Relaxed structures: F-43m InP(100) on I-43m Li3NbO4(100)

4 cells of InP(100) on 1 of Li3NbO4(100), with [01-1] along [001]; the film is strained by +0.4% and +0.4% in the plane and −0.5% along its normal. The learned potential PET-MAD placed the film on the substrate, for up to three pairs of terminations. DFT then relaxed up to 6 Å on each side of the interface, with the rest of the substrate held and the rest of the film rigid, and the same atoms of each slab alone.

The interface (32 In, 60 Li, 20 Nb, 80 O and 32 P atoms), relaxed in r2SCAN+rVV10:
224
Lattice="8.3594 0 0 0 8.3594 0 0 0 56" pbc="T T F"
O 5.178 1.194 6.734
O 7.164 3.179 6.735
O 3.274 3.271 6.68
O 5.087 5.08 6.668
O 1.199 5.178 6.737
O 3.184 7.162 6.732
Li 3.192 0.909 6.767
Li 7.304 1.058 6.79
Li 0.918 3.193 6.77
Li 7.44 5.166 6.765
Li 1.058 7.301 6.794
Li 5.168 7.451 6.765
O 1.038 1.033 6.919
O 7.321 7.318 6.917
Nb 5.292 3.066 7.008
Nb 3.071 5.291 7.009
Nb 1.186 1.184 8.761
Nb 7.175 7.173 8.76
O 3.052 1.031 8.921
Li 5.063 0.999 8.94
O 1.033 3.051 8.919
O 5.226 3.132 8.857
Li 7.359 3.295 8.939
Li 1 5.065 8.937
O 3.135 5.228 8.858
O 7.325 5.308 8.92
O 5.309 7.326 8.92
Li 3.296 7.358 8.942
O 7.407 0.953 8.988
O 0.954 7.404 8.987
Li 3.157 3.155 9.107
Li 5.204 5.2 9.112
O 0.947 0.946 10.907
Li 5.197 3.16 10.873
Li 3.16 5.199 10.873
O 7.413 7.413 10.909
Li 3.287 1 10.959
O 5.316 1.031 10.985
O 7.328 3.043 10.984
Li 1.003 3.285 10.957
Li 7.357 5.072 10.96
O 1.031 5.316 10.985
O 3.044 7.327 10.985
Li 5.074 7.355 10.958
Nb 7.181 1.179 11.128
O 3.149 3.149 11.087
O 5.21 5.21 11.087
Nb 1.179 7.181 11.128
O 7.329 1.031 12.992
Nb 3.001 3.001 12.95
Nb 5.358 5.358 12.95
O 1.031 7.329 12.992
Li 5.191 0.886 13.118
O 3.149 1.137 13.098
O 1.137 3.149 13.098
Li 7.473 3.169 13.118
Li 0.886 5.191 13.118
O 7.222 5.21 13.098
O 5.21 7.222 13.098
Li 3.169 7.473 13.118
Li 1.011 1.011 13.243
O 5.133 3.227 13.176
O 3.227 5.133 13.176
Li 7.349 7.349 13.243
Li 7.349 1.011 15.015
Li 1.011 7.349 15.015
Li 3.169 0.886 15.14
Li 0.886 3.169 15.14
O 3.227 3.227 15.082
O 5.133 5.133 15.082
Li 7.473 5.191 15.14
Li 5.191 7.473 15.14
O 5.21 1.137 15.16
O 7.222 3.149 15.16
O 1.137 5.21 15.16
O 3.149 7.222 15.16
O 1.031 1.031 15.266
Nb 5.358 3.001 15.308
Nb 3.001 5.358 15.308
O 7.329 7.329 15.266
Nb 1.179 1.179 17.13
Nb 7.181 7.181 17.13
O 5.21 3.149 17.171
O 3.149 5.21 17.171
O 3.042 1.031 17.278
Li 5.066 1.011 17.298
O 1.031 3.042 17.278
Li 7.349 3.293 17.298
Li 1.011 5.066 17.298
O 7.329 5.317 17.278
Li 3.293 7.349 17.298
O 5.317 7.329 17.278
O 7.406 0.953 17.356
Li 3.169 3.169 17.422
Li 5.191 5.191 17.422
O 0.953 7.406 17.356
Li 5.191 3.169 19.195
Li 3.169 5.191 19.195
O 0.953 0.953 19.262
Li 3.293 1.011 19.319
O 5.317 1.031 19.339
O 7.329 3.042 19.339
Li 1.011 3.293 19.319
Li 7.349 5.066 19.319
O 1.031 5.317 19.339
O 3.042 7.329 19.339
Li 5.066 7.349 19.319
O 7.406 7.406 19.262
O 3.149 3.149 19.446
O 5.21 5.21 19.446
Nb 7.181 1.179 19.487
Nb 1.179 7.181 19.487
O 7.342 1.028 21.342
Nb 3.005 3.005 21.31
Nb 5.356 5.353 21.314
O 5.199 7.217 21.446
O 1.04 7.329 21.351
Li 5.176 0.88 21.468
O 3.14 1.139 21.466
O 1.144 3.149 21.462
O 5.119 3.23 21.521
Li 7.496 3.177 21.47
Li 0.921 5.188 21.485
O 7.222 5.207 21.452
Li 7.349 7.336 21.545
Li 3.169 7.455 21.483
Li 1.028 1.014 21.6
O 3.216 5.13 21.567
Li 7.37 1.034 23.299
O 5.125 5.117 23.433
Li 1.042 7.367 23.384
Li 3.161 0.895 23.512
O 5.227 1.124 23.477
O 7.245 3.126 23.5
O 3.228 3.219 23.475
Li 7.506 5.142 23.469
O 1.165 5.199 23.525
O 3.165 7.202 23.543
O 7.317 7.351 23.534
Li 5.199 7.491 23.491
Li 0.91 3.107 23.552
O 1.01 1.027 23.66
Nb 5.378 2.976 23.66
Nb 3.012 5.341 23.707
Nb 7.248 7.182 25.364
Nb 1.187 1.093 25.54
O 5.235 3.133 25.498
O 7.347 5.324 25.512
O 3.048 1 25.574
Li 3.18 3.036 25.576
Li 7.39 3.328 25.58
O 3.146 5.209 25.619
O 5.386 7.35 25.616
Li 3.425 7.439 25.567
O 0.994 2.969 25.653
O 0.872 7.437 25.681
Li 5.103 1.017 25.815
Li 0.936 5.058 25.761
Li 5.337 5.163 25.798
O 7.398 0.875 25.928
In 3.106 5.284 27.989
In 7.226 1.133 28.11
P 1.274 1.118 28.528
P 0.731 5.283 28.504
P 5.473 5.296 28.532
P 4.844 1.136 28.571
In 1.027 3.221 30.049
In 1.016 7.365 30.036
In 5.175 3.218 30.078
In 5.173 7.39 30.062
P 7.287 3.196 31.527
P 3.088 7.372 31.539
P 7.281 7.392 31.523
P 3.092 3.219 31.551
In 3.094 1.115 33.002
In 7.274 1.115 33.002
In 3.094 5.295 33.002
In 7.274 5.295 33.002
P 1.004 1.115 34.466
P 5.184 1.115 34.466
P 1.004 5.295 34.466
P 5.184 5.295 34.466
In 1.004 3.205 35.931
In 5.184 3.205 35.931
In 1.004 7.385 35.931
In 5.184 7.385 35.931
P 3.094 3.205 37.395
P 7.274 3.205 37.395
P 3.094 7.385 37.395
P 7.274 7.385 37.395
In 3.094 1.115 38.86
In 7.274 1.115 38.86
In 3.094 5.295 38.86
In 7.274 5.295 38.86
P 1.004 1.115 40.324
P 5.184 1.115 40.324
P 1.004 5.295 40.324
P 5.184 5.295 40.324
In 1.004 3.205 41.789
In 5.184 3.205 41.789
In 1.004 7.385 41.789
In 5.184 7.385 41.789
P 3.094 3.205 43.253
P 7.274 3.205 43.253
P 3.094 7.385 43.253
P 7.274 7.385 43.253
In 3.094 1.115 44.718
In 7.274 1.115 44.718
In 3.094 5.295 44.718
In 7.274 5.295 44.718
P 1.012 1.115 46.176
P 5.178 1.115 46.177
P 0.998 5.295 46.177
P 5.192 5.295 46.176
In 1.001 3.204 47.656
In 5.186 3.207 47.657
In 1.007 7.386 47.657
In 5.181 7.384 47.656
P 7.274 2.917 49.206
P 3.094 3.504 49.202
P 3.094 7.097 49.206
P 7.274 7.684 49.202
In 3.093 1.122 49.405
In 7.272 5.302 49.405

The strained slab of F-43m InP(100) alone (32 In and 32 P atoms), relaxed in r2SCAN+rVV10:
64
Lattice="8.3594 0 0 0 8.3594 0 0 0 34.56" pbc="T T F"
In 7.267 1.103 6.675
In 3.088 5.282 6.677
P 1.294 1.104 6.914
P 4.881 1.104 6.912
P 0.701 5.284 6.914
P 5.474 5.284 6.916
In 0.995 3.194 8.474
In 5.176 3.193 8.474
In 0.997 7.374 8.474
In 5.175 7.376 8.474
P 3.086 3.196 9.958
P 7.265 3.19 9.959
P 3.085 7.369 9.959
P 7.265 7.376 9.957
In 3.084 1.103 11.423
In 7.263 1.103 11.423
In 3.084 5.283 11.423
In 7.263 5.283 11.423
P 0.994 1.103 12.888
P 5.173 1.103 12.888
P 0.994 5.283 12.888
P 5.173 5.283 12.888
In 0.994 3.193 14.352
In 5.173 3.193 14.352
In 0.994 7.373 14.352
In 5.173 7.373 14.352
P 3.084 3.193 15.817
P 7.263 3.193 15.817
P 3.084 7.373 15.817
P 7.263 7.373 15.817
In 3.084 1.103 17.281
In 7.263 1.103 17.281
In 3.084 5.283 17.281
In 7.263 5.283 17.281
P 0.994 1.103 18.746
P 5.173 1.103 18.746
P 0.994 5.283 18.746
P 5.173 5.283 18.746
In 0.994 3.193 20.21
In 5.173 3.193 20.21
In 0.994 7.373 20.21
In 5.173 7.373 20.21
P 3.084 3.193 21.675
P 7.263 3.193 21.675
P 3.084 7.373 21.675
P 7.263 7.373 21.675
In 3.084 1.103 23.139
In 7.263 1.103 23.139
In 3.084 5.283 23.139
In 7.263 5.283 23.139
P 1.001 1.103 24.598
P 5.167 1.103 24.599
P 0.987 5.283 24.599
P 5.181 5.283 24.598
In 0.99 3.193 26.078
In 5.176 3.195 26.079
In 0.996 7.375 26.079
In 5.17 7.372 26.078
P 7.263 2.906 27.628
P 3.083 3.492 27.624
P 3.084 7.085 27.628
P 7.263 7.672 27.624
In 3.082 1.11 27.827
In 7.261 5.29 27.827

The interface (32 In, 60 Li, 20 Nb, 80 O and 32 P atoms), relaxed in r2SCAN+rVV10:
224
Lattice="8.3594 0 0 0 8.3594 0 0 0 57.6" pbc="T T F"
O 5.087 5.08 6.649
Li 3.192 0.909 6.747
O 5.178 1.194 6.714
O 7.164 3.179 6.716
O 3.274 3.271 6.661
O 1.199 5.178 6.717
Li 7.44 5.166 6.746
O 3.184 7.162 6.713
Li 5.168 7.451 6.746
Li 7.304 1.058 6.77
Li 0.918 3.193 6.751
Li 1.058 7.301 6.775
O 1.038 1.033 6.9
O 7.321 7.318 6.898
Nb 5.292 3.066 6.989
Nb 3.071 5.291 6.99
Nb 1.186 1.184 8.742
Nb 7.175 7.173 8.741
O 5.226 3.132 8.838
O 3.135 5.228 8.838
O 3.052 1.031 8.902
Li 5.063 0.999 8.921
O 1.033 3.051 8.9
Li 7.359 3.295 8.92
Li 1 5.065 8.918
O 7.325 5.308 8.901
O 5.309 7.326 8.901
Li 3.296 7.358 8.922
O 7.407 0.953 8.969
O 0.954 7.404 8.968
Li 3.157 3.155 9.088
Li 5.204 5.2 9.093
O 0.947 0.946 10.888
Li 3.287 1 10.94
Li 5.197 3.16 10.853
Li 1.003 3.285 10.938
Li 7.357 5.072 10.941
Li 3.16 5.199 10.854
Li 5.074 7.355 10.939
O 7.413 7.413 10.89
O 5.316 1.031 10.966
O 7.328 3.043 10.965
O 1.031 5.316 10.966
O 3.044 7.327 10.966
Nb 7.181 1.179 11.109
O 3.149 3.149 11.067
O 5.21 5.21 11.067
Nb 1.179 7.181 11.109
Nb 3.001 3.001 12.931
Nb 5.358 5.358 12.931
O 7.329 1.031 12.973
O 1.031 7.329 12.973
Li 5.191 0.886 13.099
O 3.149 1.137 13.079
O 1.137 3.149 13.079
Li 7.473 3.169 13.099
Li 0.886 5.191 13.099
O 7.222 5.21 13.079
O 5.21 7.222 13.079
Li 3.169 7.473 13.099
Li 1.011 1.011 13.224
O 5.133 3.227 13.157
O 3.227 5.133 13.157
Li 7.349 7.349 13.224
Li 7.349 1.011 14.996
Li 1.011 7.349 14.996
Li 3.169 0.886 15.121
O 5.21 1.137 15.14
O 7.222 3.149 15.14
Li 0.886 3.169 15.121
O 3.227 3.227 15.063
O 5.133 5.133 15.063
O 1.137 5.21 15.14
Li 7.473 5.191 15.121
O 3.149 7.222 15.14
Li 5.191 7.473 15.121
O 1.031 1.031 15.247
O 7.329 7.329 15.247
Nb 5.358 3.001 15.289
Nb 3.001 5.358 15.289
Nb 1.179 1.179 17.111
Nb 7.181 7.181 17.111
O 5.21 3.149 17.152
O 3.149 5.21 17.152
O 3.042 1.031 17.259
Li 5.066 1.011 17.279
O 7.406 0.953 17.337
O 1.031 3.042 17.259
Li 7.349 3.293 17.279
Li 1.011 5.066 17.279
O 7.329 5.317 17.259
Li 3.293 7.349 17.279
O 5.317 7.329 17.259
O 0.953 7.406 17.337
Li 3.169 3.169 17.403
Li 5.191 5.191 17.403
O 0.953 0.953 19.242
Li 5.191 3.169 19.176
Li 3.169 5.191 19.176
O 7.406 7.406 19.242
Li 3.293 1.011 19.3
O 5.317 1.031 19.32
O 7.329 3.042 19.32
Li 1.011 3.293 19.3
Li 7.349 5.066 19.3
O 1.031 5.317 19.32
O 3.042 7.329 19.32
Li 5.066 7.349 19.3
O 3.149 3.149 19.427
O 5.21 5.21 19.427
Nb 7.181 1.179 19.468
Nb 1.179 7.181 19.468
O 7.341 1.026 21.326
Nb 3.007 2.989 21.29
Nb 5.375 5.359 21.296
O 1.041 7.331 21.333
O 3.144 1.131 21.447
O 1.149 3.145 21.441
O 7.234 5.211 21.427
O 5.205 7.218 21.431
Li 5.194 0.865 21.459
O 5.115 3.236 21.492
Li 7.514 3.166 21.453
Li 0.916 5.192 21.46
Li 3.167 7.458 21.461
Li 1.017 1.005 21.616
O 3.202 5.148 21.562
Li 7.364 7.346 21.57
Li 7.389 1.012 23.327
O 3.233 3.226 23.444
O 5.137 5.12 23.397
Li 1.019 7.379 23.407
Li 3.169 0.877 23.496
O 5.239 1.128 23.459
Li 0.926 3.085 23.541
O 7.254 3.132 23.469
Li 7.524 5.143 23.452
O 1.159 5.202 23.485
O 3.176 7.193 23.532
Li 5.242 7.464 23.5
Nb 5.39 2.986 23.621
Nb 3.006 5.339 23.632
O 7.33 7.331 23.577
O 1.002 1.024 23.664
Nb 7.259 7.09 25.427
O 3.115 0.986 25.505
O 5.231 3.137 25.46
Li 7.405 3.226 25.548
O 7.38 5.247 25.519
Li 5.163 1.002 25.647
Nb 1.255 1.107 25.558
O 1.071 2.985 25.62
Li 3.221 3.042 25.584
O 3.065 5.226 25.621
O 5.403 7.316 25.618
Li 3.466 7.404 25.608
O 7.252 1.014 25.749
O 0.846 7.478 25.701
Li 1 4.964 25.84
Li 5.412 5.062 25.944
P 7.711 1.099 27.394
P 3.391 5.223 27.359
In 2.903 2.775 28.639
In 7.106 3.396 28.715
In 7.148 7.055 28.668
In 2.92 7.661 28.67
P 4.992 3.195 30.133
P 5.046 7.368 30.12
P 0.857 3.174 30.158
P 0.856 7.364 30.165
In 0.856 1.089 31.641
In 5.074 1.094 31.615
In 0.897 5.269 31.629
In 5.036 5.287 31.618
P 2.965 1.093 33.099
P 7.144 1.093 33.099
P 2.965 5.273 33.099
P 7.144 5.273 33.099
In 2.965 3.183 34.564
In 7.144 3.183 34.564
In 2.965 7.363 34.564
In 7.144 7.363 34.564
P 0.875 3.183 36.028
P 5.054 3.183 36.028
P 0.875 7.363 36.028
P 5.054 7.363 36.028
In 0.875 1.093 37.493
In 5.054 1.093 37.493
In 0.875 5.273 37.493
In 5.054 5.273 37.493
P 2.965 1.093 38.958
P 7.144 1.093 38.958
P 2.965 5.273 38.958
P 7.144 5.273 38.958
In 2.965 3.183 40.422
In 7.144 3.183 40.422
In 2.965 7.363 40.422
In 7.144 7.363 40.422
P 0.875 3.183 41.887
P 5.054 3.183 41.887
P 0.875 7.363 41.887
P 5.054 7.363 41.887
In 0.875 1.093 43.351
In 5.054 1.093 43.351
In 0.875 5.273 43.351
In 5.054 5.273 43.351
P 2.965 1.093 44.816
P 7.144 1.093 44.816
P 2.965 5.273 44.816
P 7.144 5.273 44.816
In 2.961 3.209 46.273
In 7.143 3.157 46.277
In 2.963 7.337 46.277
In 7.141 7.389 46.273
P 0.874 3.187 47.766
P 5.05 3.192 47.761
P 0.87 7.371 47.761
P 5.054 7.367 47.766
In 1.355 1.1 49.164
In 4.569 1.103 49.154
In 0.389 5.283 49.154
In 5.534 5.279 49.164
P 2.968 1.038 50.985
P 7.148 5.218 50.985

The strained slab of F-43m InP(100) alone (32 In and 32 P atoms), relaxed in r2SCAN+rVV10:
64
Lattice="8.3594 0 0 0 8.3594 0 0 0 38.4" pbc="T T F"
P 7.04 1.076 7.156
P 3.184 5.256 7.16
In 7.16 2.677 8.97
In 3.006 3.652 8.967
In 3.005 6.857 8.969
In 7.159 7.832 8.967
P 0.905 3.165 10.371
P 5.083 3.161 10.4
P 0.903 7.341 10.371
P 5.084 7.344 10.4
In 0.925 1.073 11.865
In 5.072 1.073 11.877
In 0.891 5.253 11.868
In 5.104 5.253 11.875
P 2.998 1.069 13.339
P 7.178 1.069 13.339
P 2.998 5.248 13.339
P 7.178 5.248 13.339
In 2.998 3.159 14.804
In 7.178 3.159 14.804
In 2.998 7.338 14.804
In 7.178 7.338 14.804
P 0.908 3.159 16.268
P 5.088 3.159 16.268
P 0.908 7.338 16.268
P 5.088 7.338 16.268
In 0.908 1.069 17.733
In 5.088 1.069 17.733
In 0.908 5.248 17.733
In 5.088 5.248 17.733
P 2.998 1.069 19.198
P 7.178 1.069 19.198
P 2.998 5.248 19.198
P 7.178 5.248 19.198
In 2.998 3.159 20.662
In 7.178 3.159 20.662
In 2.998 7.338 20.662
In 7.178 7.338 20.662
P 0.908 3.159 22.127
P 5.088 3.159 22.127
P 0.908 7.338 22.127
P 5.088 7.338 22.127
In 0.908 1.069 23.591
In 5.088 1.069 23.591
In 0.908 5.248 23.591
In 5.088 5.248 23.591
P 2.998 1.069 25.055
P 7.178 1.069 25.055
P 2.998 5.248 25.055
P 7.178 5.248 25.055
In 7.176 3.132 26.517
In 2.994 3.185 26.513
In 2.997 7.312 26.517
In 7.174 7.364 26.513
P 0.908 3.163 28.006
P 5.083 3.167 28.001
P 0.904 7.347 28.001
P 5.088 7.343 28.006
In 1.388 1.075 29.404
In 4.602 1.079 29.394
In 0.423 5.259 29.394
In 5.568 5.255 29.404
P 3.002 1.014 31.225
P 7.181 5.194 31.225
